Relaxed structures: R-3 YI3(0001) on P-3m1 SrMg2Sb2(0001)

3 cells of YI3(0001) on 7 of SrMg2Sb2(0001), with [1-100] along [5-4-10]; the film is strained by −4.1% and −4.1% in the plane and +2.3% along its normal. The learned potential PET-MAD placed the film on the substrate, for up to three pairs of terminations. DFT then relaxed up to 6 Å on each side of the interface, with the rest of the substrate held and the rest of the film rigid, and the same atoms of each slab alone.

The interface (54 I, 42 Mg, 42 Sb, 21 Sr and 18 Y atoms), relaxed in r2SCAN+rVV10:
177
Lattice="-2.3568 12.2463 0 -9.4272 -8.1642 0 0 0 56" pbc="T T F"
Mg -9.431 -2.718 7.035
Mg -4.717 -2.718 7.035
Mg -7.074 1.365 7.035
Mg -2.361 1.365 7.035
Mg -9.431 5.447 7.035
Mg -4.717 5.447 7.035
Mg -2.361 9.529 7.035
Sb -9.429 -5.441 7.59
Sb -7.072 -1.359 7.59
Sb -2.359 -1.359 7.59
Sb -9.429 2.724 7.59
Sb -4.715 2.724 7.59
Sb -7.072 6.806 7.59
Sb -2.359 6.806 7.59
Sr -9.425 -8.162 9.697
Sr -7.068 -4.08 9.697
Sr -9.425 0.002 9.697
Sr -4.711 0.002 9.697
Sr -7.068 4.084 9.697
Sr -2.354 4.084 9.697
Sr -4.711 8.166 9.697
Sb -9.427 -2.721 11.688
Sb -4.714 -2.721 11.688
Sb -7.07 1.361 11.688
Sb -2.357 1.361 11.688
Sb -9.427 5.443 11.688
Sb -4.714 5.443 11.688
Sb -2.357 9.525 11.688
Mg -9.427 -5.443 12.585
Mg -7.07 -1.361 12.585
Mg -2.357 -1.361 12.585
Mg -9.427 2.721 12.585
Mg -4.714 2.721 12.585
Mg -7.07 6.803 12.585
Mg -2.357 6.803 12.585
Mg -9.427 -2.721 14.588
Mg -4.714 -2.721 14.588
Mg -7.07 1.361 14.588
Mg -2.357 1.361 14.588
Mg -9.427 5.443 14.588
Mg -4.714 5.443 14.588
Mg -2.357 9.525 14.588
Sb -9.427 -5.443 15.485
Sb -7.07 -1.361 15.485
Sb -2.357 -1.361 15.485
Sb -9.427 2.721 15.485
Sb -4.714 2.721 15.485
Sb -7.07 6.803 15.485
Sb -2.357 6.803 15.485
Sr -7.07 -4.082 17.498
Sr -9.427 0 17.498
Sr -4.714 0 17.498
Sr 0 0 17.498
Sr -7.07 4.082 17.498
Sr -2.357 4.082 17.498
Sr -4.714 8.164 17.498
Sb -9.427 -2.721 19.512
Sb -4.714 -2.721 19.512
Sb -7.07 1.361 19.512
Sb -2.357 1.361 19.512
Sb -9.427 5.443 19.512
Sb -4.714 5.443 19.512
Sb -2.357 9.525 19.512
Mg -9.427 -5.443 20.409
Mg -7.07 -1.361 20.409
Mg -2.357 -1.361 20.409
Mg -9.427 2.721 20.409
Mg -4.714 2.721 20.409
Mg -7.07 6.803 20.409
Mg -2.357 6.803 20.409
Mg -9.427 -2.721 22.413
Mg -4.714 -2.721 22.413
Mg -7.07 1.361 22.413
Mg -2.357 1.361 22.413
Mg -9.427 5.443 22.413
Mg -4.714 5.443 22.413
Mg -2.357 9.525 22.413
Sb -9.427 -5.443 23.309
Sb -7.07 -1.361 23.309
Sb -2.357 -1.361 23.309
Sb -9.427 2.721 23.309
Sb -4.714 2.721 23.309
Sb -7.07 6.803 23.309
Sb -2.357 6.803 23.309
Sr -7.078 -4.088 25.302
Sr -9.432 -0.01 25.312
Sr -4.718 0.005 25.301
Sr -0.004 0.004 25.309
Sr -7.064 4.081 25.312
Sr -2.36 4.079 25.323
Sr -4.71 8.154 25.305
Sb -9.422 -2.738 27.416
Sb -4.719 -2.728 27.384
Sb -2.375 1.349 27.392
Sb -7.065 1.367 27.399
Sb -4.714 5.439 27.408
Sb -9.441 5.453 27.398
Sb -2.356 9.504 27.403
Mg -7.067 -1.362 27.989
Mg -2.364 -1.373 27.982
Mg -9.429 2.725 27.986
Mg -7.072 6.805 28.003
Mg -9.446 -5.456 28.07
Mg -4.713 2.718 28.079
Mg -2.357 6.782 28.07
I -7.147 -3.502 31.234
I -4.083 -0.716 31.248
I -0.843 2.026 31.194
I -4.846 3.334 31.212
I -1.712 6.13 31.222
I -5.592 7.474 31.253
I -8.043 0.588 31.393
I -8.703 4.652 31.386
I -2.494 10.238 31.435
Y -2.458 3.815 33.014
Y -7.942 -5.725 33.097
Y -4.83 -2.99 33.084
Y -5.631 1.076 33.094
Y -3.274 7.905 33.124
Y -9.548 2.435 33.222
I -9.547 -3.863 34.828
I -3.212 1.538 34.817
I -4.068 5.576 34.841
I -6.397 -1.188 34.903
I -7.959 6.992 34.904
I -4.854 9.701 34.925
I -10.364 0.139 34.971
I -7.14 2.888 34.955
I -11.121 4.309 34.96
I -7.18 -3.438 38.37
I -4.026 -0.744 38.366
I -7.987 0.627 38.364
I -0.917 1.987 38.364
I -4.823 3.365 38.37
I -8.74 4.698 38.366
I -1.669 6.059 38.366
I -5.63 7.43 38.364
I -2.466 10.169 38.37
Y -4.827 -2.998 40.169
Y -8.755 -1.636 40.18
Y -1.685 -0.276 40.18
Y -9.54 2.445 40.169
Y -2.47 3.805 40.169
Y -6.398 5.167 40.18
I -9.553 -3.894 41.981
I -6.402 -1.202 41.983
I -10.306 0.181 41.984
I -3.236 1.542 41.984
I -7.196 2.909 41.981
I -11.115 4.241 41.983
I -4.045 5.602 41.983
I -7.95 6.985 41.984
I -4.839 9.713 41.981
I -7.187 -3.456 45.449
I -4.043 -0.729 45.444
I -7.964 0.627 45.445
I -0.894 1.988 45.445
I -4.83 3.348 45.449
I -8.757 4.714 45.444
I -1.686 6.075 45.444
I -5.608 7.431 45.445
I -2.474 10.151 45.449
Y -7.976 -5.722 47.245
Y -8.761 -1.64 47.24
Y -1.691 -0.28 47.24
Y -5.619 1.081 47.245
Y -6.405 5.163 47.24
Y -3.262 7.885 47.245
I -9.535 -3.906 49.047
I -6.403 -1.184 49.041
I -10.328 0.166 49.041
I -3.257 1.527 49.041
I -7.178 2.898 49.047
I -11.117 4.259 49.041
I -4.046 5.62 49.041
I -7.971 6.97 49.041
I -4.822 9.701 49.047

The strained slab of R-3 YI3(0001) alone (54 I and 18 Y atoms), relaxed in r2SCAN+rVV10:
72
Lattice="-2.3568 12.2463 0 -9.4272 -8.1642 0 0 0 32" pbc="T T F"
I -7.202 -3.485 7.129
I -4.067 -0.761 7.134
I -7.995 0.604 7.131
I -0.925 1.965 7.131
I -4.846 3.318 7.129
I -8.78 4.681 7.134
I -1.71 6.042 7.134
I -5.638 7.408 7.131
I -2.489 10.122 7.129
Y -7.995 -5.747 8.924
Y -4.851 -3.027 8.932
Y -5.638 1.056 8.924
Y -9.565 2.416 8.932
Y -2.494 3.777 8.932
Y -3.281 7.859 8.924
I -9.564 -3.94 10.729
I -6.419 -1.211 10.726
I -10.357 0.152 10.728
I -3.286 1.513 10.728
I -7.208 2.863 10.729
I -11.132 4.232 10.726
I -4.062 5.593 10.726
I -8 6.956 10.728
I -4.851 9.667 10.729
I -7.203 -3.465 14.193
I -4.049 -0.771 14.189
I -8.01 0.6 14.188
I -0.939 1.961 14.188
I -4.846 3.339 14.193
I -8.762 4.672 14.189
I -1.692 6.033 14.189
I -5.653 7.404 14.188
I -2.489 10.143 14.193
Y -4.849 -3.025 15.992
Y -8.777 -1.663 16.004
Y -1.707 -0.302 16.004
Y -9.563 2.418 15.992
Y -2.493 3.779 15.992
Y -6.421 5.141 16.004
I -9.575 -3.921 17.805
I -6.424 -1.228 17.806
I -10.329 0.155 17.808
I -3.259 1.516 17.808
I -7.218 2.883 17.805
I -11.138 4.215 17.806
I -4.067 5.575 17.806
I -7.972 6.958 17.808
I -4.862 9.686 17.805
I -7.21 -3.482 21.273
I -4.066 -0.755 21.268
I -7.987 0.601 21.269
I -0.916 1.962 21.269
I -4.853 3.321 21.273
I -8.779 4.688 21.268
I -1.709 6.049 21.268
I -5.63 7.404 21.269
I -2.496 10.125 21.273
Y -7.998 -5.749 23.069
Y -8.784 -1.667 23.064
Y -1.714 -0.306 23.064
Y -5.642 1.055 23.069
Y -6.427 5.137 23.064
Y -3.285 7.858 23.069
I -9.558 -3.932 24.871
I -6.426 -1.21 24.864
I -10.35 0.14 24.864
I -3.28 1.501 24.864
I -7.201 2.872 24.871
I -11.139 4.233 24.864
I -4.069 5.594 24.864
I -7.993 6.943 24.864
I -4.844 9.675 24.871
